Relaxed surfaces of LaMoO3 (Pnma)

Miller indices refer to the conventional cell with roughly a = 5.9 Å, b = 8.1 Å, c = 5.7 Å. A slab's termination, or an adsorbate's site, needn't be the most stable one. Unless it was free, the lattice is the bulk crystal's, which may come from another functional.

A (100) slab (8 La, 8 Mo and 24 O atoms), relaxed in r2SCAN+U:
40
Lattice="5.6712 0 0 0 8.0981 0 0 0 26.8022" pbc="T T F"
O 4.782 4.201 8.119
O 4.782 7.947 8.119
La 5.615 2.025 8.807
O 2.371 6.074 8.791
Mo 2.977 4.113 9.056
Mo 2.977 8.036 9.056
O 3.351 2.025 9.232
La 0.031 6.074 9.173
O 1.153 0.43 10.199
O 1.153 3.62 10.199
O 3.813 4.39 10.861
O 3.813 7.758 10.861
La 2.672 2.025 11.637
O 0.5 6.074 11.658
Mo 5.624 4.055 11.917
Mo 5.624 8.093 11.917
O 5.063 2.025 12.112
La 2.811 6.074 12.278
O 1.636 0.411 13.139
O 1.636 3.64 13.139
O 4.472 4.46 13.663
O 4.472 7.689 13.663
La 5.647 2.025 14.524
O 2.227 6.074 14.69
Mo 2.788 0.006 14.885
Mo 2.788 4.044 14.885
O 3.335 2.025 15.144
La 5.508 6.074 15.166
O 0.977 0.341 15.941
O 0.977 3.709 15.942
O 3.989 4.479 16.604
O 3.989 7.669 16.604
La 2.866 2.025 17.629
O 0.515 6.074 17.57
Mo 0.141 0.064 17.746
Mo 0.141 3.987 17.746
O 5.206 2.025 18.011
La 2.779 6.074 17.995
O 1.946 0.152 18.683
O 1.946 3.898 18.683

A (121) slab (16 La, 16 Mo and 48 O atoms), relaxed in r2SCAN+U:
80
Lattice="8.1572 0 0 -0.2714 11.4911 0 0 0 26.7606" pbc="T T F"
O 5.971 3.355 8.138
O 1.848 5.146 8.166
O 6.117 9.138 8.2
O 1.754 10.902 8.189
O 4.037 6.983 8.574
La 4.046 4.423 8.925
La 8.017 4.326 9.005
Mo 2.177 1.2 9.101
Mo 6.239 1.549 9.123
Mo 2.062 6.979 9.092
Mo 5.99 7.305 9.114
La 4.092 9.983 9.147
O 4.246 0.858 9.193
O 0.158 1.953 9.192
La 0.005 9.83 9.229
O -0.051 7.202 9.512
O 5.779 5.454 10.229
O 2.259 8.84 10.165
O 6.485 11.26 10.247
O 2.699 3.007 10.299
O 5.517 8.343 10.776
O 1.88 0.327 10.908
O 5.977 2.418 10.931
O 2.335 6.076 10.881
O 0.074 4.213 11.366
La -0.006 1.546 11.79
La 3.958 1.503 11.844
Mo 2.109 4.248 11.933
Mo 6.198 4.283 11.939
O -0.048 9.42 11.895
Mo 1.995 9.978 11.935
Mo 6.078 10.028 11.93
O 4.028 10.581 11.941
La 0.241 7.044 12.003
La 4.222 6.955 12.16
O 4.151 4.321 12.497
O 6.437 6.088 13.003
O 1.812 2.514 13.098
O 2.431 8.272 13.094
O 6.901 0.116 13.226
O 1.528 5.514 13.535
O 6.616 3.116 13.663
O 5.726 8.849 13.667
O 1.72 11.033 13.758
O 4.277 1.308 14.263
La 3.935 10.166 14.601
Mo 2.231 1.347 14.821
Mo 6.32 1.381 14.828
O 4.129 6.54 14.82
Mo 2.08 7.093 14.831
Mo 6.162 7.143 14.826
La 7.916 10.077 14.757
La 4.47 4.127 14.916
O 0.048 7.701 14.866
La 0.278 4.084 14.971
O 0.197 1.416 15.395
O 2.451 3.212 15.83
O 6.548 5.303 15.853
O 5.822 11.044 15.88
O 2.64 8.778 15.985
O 2.649 0.176 16.531
O 5.73 2.623 16.462
O 1.672 5.861 16.514
O 5.898 8.281 16.595
O 0.051 9.919 17.249
La -0.005 7.291 17.531
O 0.114 3.677 17.569
Mo 2.189 4.081 17.638
O 4.183 4.772 17.568
La 4.065 7.137 17.614
Mo 2.167 9.816 17.647
Mo 6.252 4.429 17.659
Mo 6.095 10.142 17.669
La 4.382 1.207 17.835
La 0.411 1.303 17.756
O 4.121 10.138 18.187
O 6.58 0.483 18.595
O 2.458 2.275 18.623
O 6.403 6.219 18.572
O 2.041 7.983 18.561

A (001) slab (8 La, 8 Mo and 24 O atoms), relaxed in r2SCAN+U:
40
Lattice="5.8632 0 0 0 8.0981 0 0 0 26.3993" pbc="T T F"
O 4.933 0.178 8.1
O 4.933 3.871 8.1
O 3.245 6.074 8.599
La 0.163 2.025 8.93
La 5.644 6.074 8.864
Mo 3.091 4.078 9
Mo 3.091 8.07 9.001
O 2.674 2.025 9.334
O 1.208 4.479 10.091
O 1.209 7.669 10.092
O 3.963 4.348 10.792
O 3.963 7.798 10.793
O 5.585 2.024 11.209
La 2.527 6.073 11.693
Mo 5.815 0.005 11.787
La 3.137 2.025 11.82
Mo 5.815 4.044 11.787
O 0.139 6.073 12.354
O 1.679 0.446 12.923
O 1.679 3.604 12.922
O 4.611 0.445 13.478
O 4.611 3.603 13.477
O 3.07 6.074 14.046
Mo 2.884 0.005 14.613
La 0.205 2.025 14.579
Mo 2.884 4.044 14.612
La 5.459 6.074 14.706
O 2.653 2.025 15.191
O 1.031 4.349 15.606
O 1.031 7.799 15.607
O 4.14 4.479 16.307
O 4.14 7.668 16.308
O 5.605 2.024 17.066
Mo 0.16 4.077 17.398
Mo 0.16 8.069 17.399
La 3.094 2.024 17.469
La 2.712 6.073 17.535
O 0.314 6.073 17.8
O 2.001 0.178 18.3
O 2.001 3.871 18.299

A (010) slab (8 La, 8 Mo and 24 O atoms), relaxed in r2SCAN+U with the first 14 atoms held:
40
Lattice="5.6712 0 0 0 5.8632 0 0 0 30.2439" pbc="T T F"
O 1.126 1.184 13.461
O 1.709 4.115 13.461
Mo 2.836 0 13.894
Mo 0 2.932 13.894
O 3.962 1.748 14.326
O 4.545 4.679 14.326
La 5.598 0.304 15.918
O 0.584 2.706 15.918
La 2.909 3.235 15.918
O 2.252 5.638 15.918
O 3.962 1.748 17.51
O 4.545 4.679 17.51
Mo 2.836 0 17.943
Mo 0 2.932 17.943
O 0.622 2.603 7.829
O 2.204 5.532 7.831
La 0.048 0.349 7.898
La 2.78 3.278 7.899
O 3.942 1.754 9.337
O 4.561 4.685 9.335
Mo 5.665 2.921 9.829
Mo 2.838 5.851 9.83
O 1.083 1.128 10.242
O 1.749 4.063 10.248
O 3.428 0.237 11.848
O 5.079 3.168 11.848
La 2.769 2.617 11.923
La 0.067 5.549 11.923
O 1.096 1.156 18.339
O 1.743 4.083 18.322
O 5.157 3.132 19.945
O 3.345 0.189 19.953
La 2.762 2.726 20.059
La 0.065 5.665 20.098
O 1.323 1.382 21.505
O 1.493 4.238 21.499
Mo 5.564 2.868 21.891
Mo 2.898 5.793 21.902
O 4.233 1.514 22.114
O 4.38 4.404 22.114
